Relaxed structures from a DFT study of Zr on Si's site at the antiphase boundary on (110) in SiC (F-43m)

They can include metastable forms and reference structures, such as a clean host or a free molecule. Learned potentials proposed many of the starting structures, and made any amorphous part.

A guest at one site (C176Si175Zr), relaxed in r2SCAN:
352
Lattice="6.1609 -8.7129 0 6.1609 8.7129 0 0 0 34.0665" pbc="T T T"
Si 4.577 -6.317 0.671
Zr 7.7 -6.334 0.667
C 5.986 -5.111 0.679
Si 1.539 -1.967 0.67
Si 4.615 -1.966 0.671
Si 7.7 -1.972 0.671
Si 10.785 -1.966 0.671
C 3.077 -0.875 0.677
C 6.159 -0.882 0.678
C 9.24 -0.882 0.678
Si 4.662 2.396 0.671
Si 7.7 2.385 0.671
C 6.187 3.481 0.678
C 9.213 3.481 0.678
C 3.253 3.602 0.679
C 6.162 7.838 0.677
Si 3.074 -4.14 2.227
Si 6.13 -4.114 2.241
Si 9.27 -4.114 2.241
C 7.7 -3.058 2.21
C 4.6 -3.03 2.227
Si 6.161 0.206 2.226
Si 9.239 0.206 2.226
C 4.619 1.297 2.209
C 7.7 1.295 2.208
C 10.781 1.297 2.209
Si 6.165 4.573 2.227
C 4.639 5.682 2.227
C 7.7 5.663 2.212
Si 6.145 -8.537 2.261
Si 3.094 0.176 2.261
C 1.539 1.171 2.39
Si 4.619 -6.328 3.745
Si 7.7 -1.97 3.748
Si 4.62 2.385 3.745
Si 7.7 2.386 3.742
Si 7.7 -6.338 3.797
C 6.16 -5.24 3.782
Si 1.539 -1.974 3.757
Si 4.62 -1.971 3.767
Si 10.78 -1.971 3.767
C 3.091 -0.901 3.813
C 6.16 -0.884 3.784
C 9.24 -0.884 3.784
C 3.079 3.473 3.782
C 6.16 3.474 3.778
C 9.24 3.474 3.778
C 6.148 7.811 3.813
Si 3.081 -4.148 5.337
Si 6.162 -4.148 5.342
Si 9.238 -4.148 5.342
C 4.624 -3.071 5.27
C 7.7 -3.064 5.261
Si 6.16 0.214 5.335
Si 9.24 0.214 5.335
C 1.539 1.296 5.31
C 4.619 1.295 5.261
C 7.7 1.296 5.258
C 10.781 1.295 5.261
Si 6.159 4.565 5.337
C 4.615 5.642 5.27
C 7.7 5.644 5.266
Si 6.16 -8.501 5.351
Si 3.079 0.212 5.351
Si 4.621 -6.339 6.788
Si 7.7 -6.336 6.817
Si 1.539 -1.984 6.789
Si 4.622 -1.984 6.791
Si 7.7 -1.982 6.786
Si 10.779 -1.984 6.791
Si 4.619 2.374 6.788
Si 7.7 2.373 6.785
C 6.161 -5.246 6.924
C 3.081 -0.891 6.924
C 6.16 -0.888 6.915
C 9.24 -0.888 6.915
C 3.078 3.467 6.924
C 6.16 3.466 6.917
C 9.241 3.466 6.917
C 6.159 7.821 6.924
C 6.16 -4.556 8.407
C 3.08 -0.203 8.408
C 6.16 -0.201 8.402
C 9.241 -0.201 8.402
C 3.08 4.157 8.407
C 6.16 4.155 8.402
C 9.241 4.155 8.402
C 6.16 8.51 8.408
Si 4.62 -3.464 8.536
Si 7.701 -3.462 8.534
Si 1.54 0.89 8.547
Si 4.62 0.891 8.533
Si 7.701 0.892 8.531
Si 10.782 0.891 8.533
Si 4.62 5.249 8.536
Si 7.701 5.248 8.533
Si 6.161 -5.657 9.986
Si 3.08 -1.302 9.985
Si 6.16 -1.301 9.982
Si 9.241 -1.301 9.982
Si 3.08 3.055 9.986
Si 6.16 3.055 9.981
Si 9.241 3.055 9.981
Si 6.161 7.411 9.985
C 4.62 -2.383 10.059
C 7.701 -2.382 10.057
C 1.54 1.974 10.067
C 4.62 1.974 10.056
C 7.701 1.974 10.055
C 10.781 1.974 10.056
C 4.62 6.33 10.059
C 7.701 6.329 10.057
C 6.161 -4.56 11.535
C 3.08 -0.205 11.535
C 6.161 -0.204 11.532
C 9.241 -0.204 11.532
C 3.08 4.152 11.535
C 6.161 4.151 11.533
C 9.241 4.151 11.533
C 6.161 8.508 11.535
Si 4.62 -3.475 11.57
Si 7.701 -3.474 11.569
Si 1.54 0.882 11.574
Si 4.62 0.882 11.569
Si 7.701 0.882 11.568
Si 10.782 0.882 11.569
Si 4.62 5.238 11.57
Si 7.701 5.238 11.569
Si 6.161 -5.654 13.085
C 4.621 -2.385 13.101
C 7.701 -2.385 13.101
Si 3.08 -1.298 13.085
Si 6.161 -1.298 13.084
Si 9.241 -1.298 13.084
C 1.54 1.971 13.104
C 4.62 1.971 13.1
C 7.701 1.971 13.1
C 10.782 1.971 13.1
Si 3.08 3.059 13.085
Si 6.161 3.058 13.084
Si 9.241 3.058 13.084
C 4.621 6.328 13.101
C 7.701 6.327 13.101
Si 6.161 7.415 13.085
C 6.161 -4.562 14.627
Si 4.621 -3.474 14.633
Si 7.701 -3.473 14.633
C 3.08 -0.206 14.627
C 6.161 -0.206 14.626
C 9.241 -0.206 14.626
Si 1.54 0.883 14.635
Si 4.621 0.883 14.633
Si 7.701 0.883 14.633
Si 10.782 0.883 14.633
C 6.161 4.15 14.626
C 9.241 4.15 14.626
C 3.08 4.15 14.627
Si 4.621 5.239 14.633
Si 7.701 5.239 14.633
C 6.161 8.506 14.627
Si 6.161 -5.653 16.169
C 4.621 -2.385 16.169
C 7.701 -2.385 16.169
Si 3.08 -1.297 16.169
Si 6.161 -1.297 16.168
Si 9.241 -1.297 16.168
C 1.54 1.971 16.169
C 4.621 1.971 16.168
C 7.701 1.971 16.168
C 10.782 1.971 16.168
Si 3.08 3.06 16.169
Si 6.161 3.059 16.168
Si 9.241 3.059 16.168
C 4.621 6.328 16.169
C 7.701 6.327 16.169
Si 6.161 7.416 16.169
C 6.161 -4.563 17.711
Si 4.621 -3.474 17.704
Si 7.701 -3.474 17.704
C 3.08 -0.206 17.711
C 6.161 -0.206 17.711
C 9.241 -0.206 17.711
Si 1.54 0.883 17.704
Si 4.621 0.883 17.704
Si 7.701 0.883 17.704
Si 10.782 0.883 17.704
C 6.161 4.15 17.711
C 9.241 4.15 17.711
C 3.08 4.15 17.711
Si 4.621 5.239 17.704
Si 7.701 5.239 17.704
C 6.161 8.506 17.711
C 4.621 -2.385 19.236
C 7.701 -2.385 19.236
C 1.54 1.971 19.235
C 4.621 1.971 19.236
C 7.701 1.971 19.237
C 10.782 1.971 19.236
C 4.621 6.327 19.236
C 7.701 6.327 19.236
Si 6.161 -5.654 19.253
Si 3.08 -1.298 19.253
Si 6.161 -1.298 19.253
Si 9.241 -1.298 19.253
Si 3.08 3.058 19.253
Si 6.161 3.058 19.253
Si 9.241 3.058 19.253
Si 6.161 7.415 19.253
C 6.161 -4.561 20.803
Si 4.621 -3.475 20.768
Si 7.701 -3.475 20.768
C 3.08 -0.205 20.803
C 6.161 -0.205 20.804
C 9.241 -0.205 20.804
Si 1.54 0.881 20.766
Si 4.621 0.882 20.768
Si 7.701 0.882 20.768
Si 10.782 0.882 20.768
C 3.08 4.152 20.803
C 6.161 4.151 20.804
C 9.241 4.151 20.804
Si 4.621 5.238 20.768
Si 7.701 5.238 20.768
C 6.161 8.508 20.803
C 4.62 -2.383 22.279
C 7.701 -2.382 22.28
C 1.54 1.974 22.276
C 4.62 1.973 22.28
C 7.701 1.973 22.281
C 10.782 1.973 22.28
C 4.621 6.33 22.279
C 7.701 6.329 22.28
Si 6.161 -5.658 22.353
Si 3.08 -1.302 22.353
Si 6.161 -1.302 22.354
Si 9.241 -1.302 22.354
Si 3.08 3.055 22.353
Si 6.161 3.055 22.354
Si 9.241 3.055 22.354
Si 6.161 7.411 22.353
Si 4.621 -3.465 23.802
Si 7.701 -3.465 23.802
Si 1.54 0.891 23.797
Si 4.62 0.891 23.803
Si 7.701 0.891 23.804
Si 10.782 0.891 23.803
Si 4.62 5.248 23.802
Si 7.701 5.247 23.803
C 6.161 -4.558 23.931
C 3.08 -0.202 23.931
C 6.161 -0.202 23.933
C 9.241 -0.202 23.933
C 3.08 4.155 23.931
C 6.16 4.154 23.933
C 9.241 4.154 23.933
C 6.161 8.51 23.93
C 6.16 -5.246 25.415
C 3.08 -0.891 25.414
C 6.16 -0.89 25.419
C 9.241 -0.89 25.419
C 3.08 3.467 25.415
C 6.16 3.466 25.418
C 9.241 3.466 25.418
C 6.16 7.821 25.414
Si 4.621 -6.34 25.548
Si 7.701 -6.339 25.537
Si 1.54 -1.984 25.546
Si 4.621 -1.984 25.546
Si 7.701 -1.983 25.548
Si 10.78 -1.984 25.546
Si 4.62 2.373 25.548
Si 7.701 2.373 25.549
Si 6.16 -8.505 26.991
Si 3.08 -4.147 26.997
Si 6.16 -4.145 26.994
Si 9.241 -4.145 26.994
Si 3.08 0.208 26.991
Si 6.16 0.21 26.998
Si 9.241 0.21 26.998
Si 6.16 4.566 26.997
C 4.62 -3.065 27.069
C 7.7 -3.064 27.072
C 1.539 1.289 27.053
C 4.619 1.291 27.071
C 7.7 1.291 27.074
C 10.781 1.291 27.071
C 4.62 5.647 27.069
C 7.7 5.646 27.07
C 6.161 -5.244 28.542
C 3.08 -0.889 28.541
C 3.078 3.469 28.542
C 6.16 3.469 28.549
C 9.241 3.469 28.549
C 6.159 7.824 28.541
Si 4.62 -6.33 28.584
Si 7.7 -6.33 28.558
Si 1.539 -1.975 28.581
Si 4.621 -1.975 28.581
Si 7.7 -1.973 28.586
Si 10.779 -1.975 28.581
C 6.16 -0.886 28.551
C 9.241 -0.886 28.551
Si 4.619 2.383 28.584
Si 7.7 2.383 28.586
Si 6.16 -8.506 30.087
Si 3.081 -4.152 30.101
Si 6.162 -4.153 30.096
Si 9.238 -4.153 30.096
C 4.625 -3.069 30.11
C 7.7 -3.063 30.119
Si 3.079 0.207 30.087
Si 6.16 0.209 30.103
Si 9.24 0.209 30.103
C 1.539 1.296 30.072
C 4.619 1.296 30.119
C 7.7 1.297 30.121
C 10.781 1.296 30.119
Si 6.158 4.561 30.101
C 4.615 5.644 30.11
C 7.7 5.646 30.114
Si 7.7 -6.341 31.604
C 6.16 -5.24 31.648
Si 1.539 -1.976 31.643
Si 4.62 -1.974 31.635
Si 10.78 -1.974 31.635
C 3.092 -0.902 31.617
C 6.16 -0.883 31.646
C 9.239 -0.883 31.646
C 3.079 3.473 31.648
C 6.147 7.811 31.617
Si 4.619 -6.329 31.656
Si 7.7 -1.972 31.653
Si 4.62 2.384 31.656
Si 7.7 2.384 31.658
C 6.16 3.475 31.651
C 9.24 3.475 31.651
C 1.539 1.168 33.01
Si 6.145 -8.539 33.159
Si 3.074 -4.142 33.194
Si 6.13 -4.116 33.181
Si 9.27 -4.116 33.181
C 7.7 -3.059 33.196
C 4.601 -3.032 33.178
Si 3.094 0.174 33.159
Si 6.161 0.204 33.195
Si 9.239 0.204 33.195
C 4.619 1.296 33.196
C 7.7 1.295 33.197
C 10.781 1.296 33.196
Si 6.165 4.571 33.194
C 4.638 5.681 33.178
C 7.7 5.662 33.193

A guest at one site (C176Si175Zr), relaxed in r2SCAN:
352
Lattice="6.1609 -8.7129 0 6.1609 8.7129 0 0 0 34.0665" pbc="T T T"
Si 4.621 -6.328 0.67
Si 7.701 -6.328 0.67
C 6.161 -5.239 0.676
Si 1.54 -1.971 0.67
Si 4.621 -1.971 0.67
Si 7.701 -1.971 0.67
Si 10.782 -1.971 0.67
C 3.081 -0.882 0.677
C 6.161 -0.882 0.677
C 9.242 -0.882 0.677
Si 4.621 2.385 0.67
Si 7.701 2.385 0.67
C 3.081 3.474 0.677
C 6.161 3.474 0.677
C 9.242 3.474 0.677
C 6.161 7.83 0.677
Si 6.161 -8.504 2.219
Si 3.081 -4.147 2.219
Si 6.161 -4.147 2.217
Si 9.241 -4.147 2.219
C 4.621 -3.059 2.202
C 7.701 -3.059 2.202
Si 3.081 0.209 2.219
Si 6.161 0.21 2.219
Si 9.242 0.209 2.219
C 1.54 1.297 2.202
C 4.621 1.297 2.203
C 7.701 1.297 2.203
C 10.782 1.297 2.202
Si 6.161 4.566 2.219
C 4.621 5.653 2.203
C 7.701 5.653 2.203
Si 4.621 -6.327 3.733
Si 7.701 -6.327 3.733
Si 1.54 -1.971 3.734
Si 4.621 -1.97 3.733
Si 7.701 -1.97 3.733
Si 10.782 -1.971 3.734
Si 4.621 2.386 3.734
Si 7.701 2.386 3.734
C 6.161 -5.24 3.766
C 3.08 -0.884 3.769
C 6.161 -0.883 3.769
C 9.241 -0.884 3.769
C 3.08 3.473 3.77
C 6.161 3.473 3.77
C 9.242 3.473 3.77
C 6.161 7.829 3.77
C 4.621 -3.062 5.244
C 7.701 -3.062 5.244
C 1.54 1.294 5.244
C 4.621 1.295 5.246
C 7.701 1.295 5.246
C 10.781 1.294 5.244
C 4.621 5.65 5.246
C 7.701 5.65 5.246
Si 6.161 -8.5 5.32
Si 3.081 -4.143 5.32
Si 6.161 -4.143 5.314
Si 9.241 -4.143 5.32
Si 3.08 0.213 5.319
Si 6.161 0.213 5.32
Si 9.241 0.213 5.319
Si 6.161 4.569 5.321
Si 4.621 -6.337 6.766
Si 7.7 -6.337 6.766
Si 1.54 -1.98 6.769
Si 4.62 -1.979 6.766
Si 7.701 -1.979 6.766
Si 10.781 -1.98 6.769
Si 4.62 2.377 6.77
Si 7.701 2.377 6.77
C 6.161 -5.243 6.888
C 3.08 -0.886 6.897
C 6.161 -0.886 6.899
C 9.241 -0.886 6.897
C 3.08 3.47 6.899
C 6.161 3.47 6.901
C 9.242 3.47 6.899
C 6.161 7.825 6.899
C 6.16 -4.556 8.367
C 3.079 -0.199 8.381
C 6.16 -0.197 8.383
C 9.242 -0.199 8.381
C 3.08 4.158 8.384
C 6.16 4.158 8.386
C 9.241 4.158 8.384
C 6.16 8.512 8.385
Si 4.62 -3.461 8.508
Si 7.701 -3.461 8.508
Si 1.539 0.894 8.512
Si 4.62 0.895 8.515
Si 7.701 0.895 8.515
Si 10.782 0.894 8.512
Si 4.62 5.251 8.516
Si 7.701 5.251 8.516
Si 6.16 -5.655 9.938
C 4.619 -2.377 10.03
C 7.702 -2.377 10.03
Si 3.079 -1.297 9.96
Si 6.16 -1.297 9.961
Si 9.242 -1.297 9.96
C 1.538 1.977 10.033
C 4.62 1.977 10.039
C 7.701 1.977 10.039
C 10.783 1.977 10.033
Si 3.079 3.057 9.963
Si 6.16 3.058 9.966
Si 9.242 3.057 9.963
C 4.62 6.331 10.041
C 7.701 6.331 10.041
Si 6.16 7.413 9.965
C 6.16 -4.561 11.469
Si 4.62 -3.472 11.538
Si 7.7 -3.472 11.538
C 3.075 -0.196 11.508
C 6.16 -0.199 11.513
C 9.245 -0.196 11.508
Si 1.538 0.887 11.547
Si 10.783 0.887 11.547
C 3.079 4.152 11.517
C 6.16 4.151 11.52
C 9.241 4.152 11.517
C 6.16 8.51 11.517
Si 4.619 0.886 11.552
Si 7.702 0.886 11.552
Si 4.62 5.238 11.554
Si 7.7 5.238 11.554
Si 6.16 -5.642 13.017
C 4.607 -2.366 13.057
C 7.713 -2.366 13.057
Si 3.079 -1.296 13.051
Si 6.16 -1.293 13.06
Si 9.242 -1.296 13.051
C 1.539 1.971 13.087
C 4.62 1.97 13.091
C 7.7 1.97 13.091
C 10.782 1.971 13.087
Si 3.08 3.059 13.072
Si 6.16 3.059 13.075
Si 9.241 3.059 13.072
C 4.62 6.328 13.086
C 7.7 6.328 13.086
Si 6.16 7.414 13.07
C 6.16 -4.439 14.428
Si 4.606 -3.441 14.588
Si 7.714 -3.441 14.588
C 3.098 -0.234 14.601
C 6.16 -0.216 14.617
C 9.222 -0.234 14.601
Si 1.568 0.851 14.61
Si 4.625 0.876 14.624
Si 7.695 0.876 14.624
Si 10.752 0.851 14.61
C 3.079 4.15 14.619
C 9.241 4.15 14.619
C 6.16 4.151 14.621
Si 4.621 5.243 14.625
Si 7.699 5.243 14.625
C 6.16 8.504 14.619
Zr 6.16 -5.638 16.168
C 4.624 -2.395 16.168
C 7.696 -2.395 16.168
Si 3.085 -1.303 16.168
Si 6.16 -1.301 16.168
Si 9.236 -1.303 16.168
C 1.709 1.845 16.168
C 10.611 1.845 16.168
C 4.647 1.965 16.168
C 7.674 1.965 16.168
Si 3.121 3.049 16.168
Si 9.2 3.049 16.168
Si 6.16 3.06 16.168
C 4.62 6.327 16.168
C 7.701 6.327 16.168
Si 6.16 7.417 16.168
Si 4.606 -3.441 17.747
Si 7.715 -3.441 17.747
C 3.098 -0.234 17.734
C 6.16 -0.216 17.718
C 9.222 -0.234 17.734
Si 1.568 0.851 17.725
Si 4.625 0.876 17.711
Si 7.695 0.876 17.711
Si 10.752 0.851 17.725
C 3.079 4.15 17.716
C 9.241 4.15 17.716
C 6.16 4.151 17.715
Si 4.621 5.243 17.71
Si 7.699 5.243 17.71
C 6.16 8.504 17.717
C 6.16 -4.439 17.907
C 1.539 1.971 19.248
C 4.62 1.97 19.244
C 7.7 1.97 19.244
C 10.782 1.971 19.248
C 4.621 6.328 19.249
C 7.7 6.328 19.249
Si 6.16 -5.642 19.318
C 4.607 -2.366 19.278
C 7.713 -2.366 19.278
Si 3.079 -1.296 19.284
Si 6.16 -1.293 19.275
Si 9.242 -1.296 19.284
Si 3.08 3.059 19.263
Si 6.16 3.059 19.26
Si 9.241 3.059 19.263
Si 6.16 7.414 19.266
Si 4.621 -3.472 20.797
Si 7.7 -3.472 20.797
C 3.075 -0.196 20.827
C 6.16 -0.199 20.823
C 9.246 -0.196 20.827
Si 1.538 0.887 20.789
Si 4.619 0.886 20.783
Si 7.702 0.886 20.783
Si 10.783 0.887 20.789
C 3.079 4.152 20.818
C 6.16 4.151 20.815
C 9.241 4.152 20.818
Si 4.62 5.238 20.781
Si 7.7 5.238 20.781
C 6.16 8.51 20.818
C 6.16 -4.561 20.866
C 4.619 -2.377 22.305
C 7.702 -2.377 22.305
C 1.538 1.977 22.303
C 4.62 1.977 22.296
C 7.701 1.977 22.296
C 10.783 1.977 22.303
C 4.62 6.331 22.295
C 7.701 6.331 22.295
Si 6.16 -5.655 22.398
Si 3.079 -1.297 22.375
Si 6.161 -1.297 22.374
Si 9.242 -1.297 22.375
Si 3.079 3.057 22.372
Si 6.161 3.058 22.369
Si 9.242 3.057 22.372
Si 6.16 7.413 22.37
Si 4.62 -3.461 23.827
Si 7.701 -3.461 23.827
Si 1.54 0.894 23.824
Si 4.62 0.895 23.82
Si 7.701 0.895 23.82
Si 10.782 0.894 23.824
Si 4.62 5.251 23.82
Si 7.701 5.251 23.82
C 6.161 4.158 23.949
C 6.161 -4.556 23.968
C 3.079 -0.199 23.954
C 6.161 -0.197 23.952
C 9.242 -0.199 23.954
C 3.08 4.158 23.951
C 9.241 4.158 23.951
C 6.161 8.512 23.95
C 6.161 -5.243 25.448
C 3.08 -0.886 25.438
C 6.161 -0.886 25.437
C 9.242 -0.886 25.438
C 3.08 3.47 25.436
C 6.161 3.47 25.435
C 9.242 3.47 25.436
C 6.161 7.825 25.436
Si 4.621 -6.337 25.57
Si 7.7 -6.337 25.57
Si 1.54 -1.98 25.566
Si 4.62 -1.979 25.569
Si 7.701 -1.979 25.569
Si 10.781 -1.98 25.566
Si 4.62 2.377 25.566
Si 7.701 2.377 25.566
Si 6.161 -8.5 27.016
Si 3.081 -4.143 27.015
Si 6.161 -4.143 27.021
Si 9.241 -4.143 27.015
Si 3.08 0.213 27.016
Si 6.161 0.213 27.015
Si 9.241 0.213 27.016
Si 6.161 4.569 27.014
C 4.621 -3.062 27.092
C 7.701 -3.062 27.092
C 1.54 1.294 27.091
C 4.621 1.295 27.089
C 7.701 1.295 27.089
C 10.781 1.294 27.091
C 4.621 5.65 27.089
C 7.701 5.65 27.089
Si 4.621 -6.327 28.603
Si 7.701 -6.327 28.603
C 6.161 -5.24 28.569
Si 1.54 -1.971 28.601
Si 4.621 -1.97 28.603
Si 7.701 -1.97 28.603
Si 10.782 -1.971 28.601
C 3.081 -0.884 28.566
C 6.161 -0.883 28.566
C 9.241 -0.884 28.566
Si 4.621 2.386 28.601
Si 7.701 2.386 28.601
C 3.08 3.473 28.566
C 6.161 3.473 28.565
C 9.242 3.473 28.566
C 6.161 7.829 28.566
Si 6.161 -8.504 30.117
Si 3.081 -4.147 30.117
Si 6.161 -4.147 30.118
Si 9.241 -4.147 30.117
C 4.621 -3.059 30.134
C 7.701 -3.059 30.134
Si 3.081 0.209 30.117
Si 6.161 0.21 30.117
Si 9.242 0.209 30.117
C 1.54 1.297 30.134
C 4.621 1.297 30.133
C 7.701 1.297 30.133
C 10.782 1.297 30.134
Si 6.161 4.566 30.116
C 4.621 5.653 30.133
C 7.701 5.653 30.133
Si 4.621 -6.328 31.666
Si 7.701 -6.328 31.666
C 6.161 -5.239 31.659
Si 1.541 -1.971 31.665
Si 4.621 -1.971 31.666
Si 7.701 -1.971 31.666
Si 10.782 -1.971 31.665
C 3.081 -0.882 31.659
C 6.161 -0.882 31.659
C 9.242 -0.882 31.659
Si 4.621 2.385 31.665
Si 7.701 2.385 31.665
C 3.081 3.474 31.659
C 6.161 3.474 31.658
C 9.242 3.474 31.659
C 6.161 7.83 31.659
Si 6.161 -8.505 33.201
Si 3.081 -4.148 33.201
Si 6.161 -4.148 33.201
Si 9.242 -4.148 33.201
C 4.621 -3.06 33.201
C 7.701 -3.06 33.201
Si 3.081 0.208 33.201
Si 6.161 0.209 33.201
Si 9.242 0.208 33.201
C 1.54 1.296 33.201
C 4.621 1.297 33.201
C 7.701 1.297 33.201
C 10.782 1.296 33.201
Si 6.161 4.565 33.201
C 4.621 5.653 33.201
C 7.701 5.653 33.201
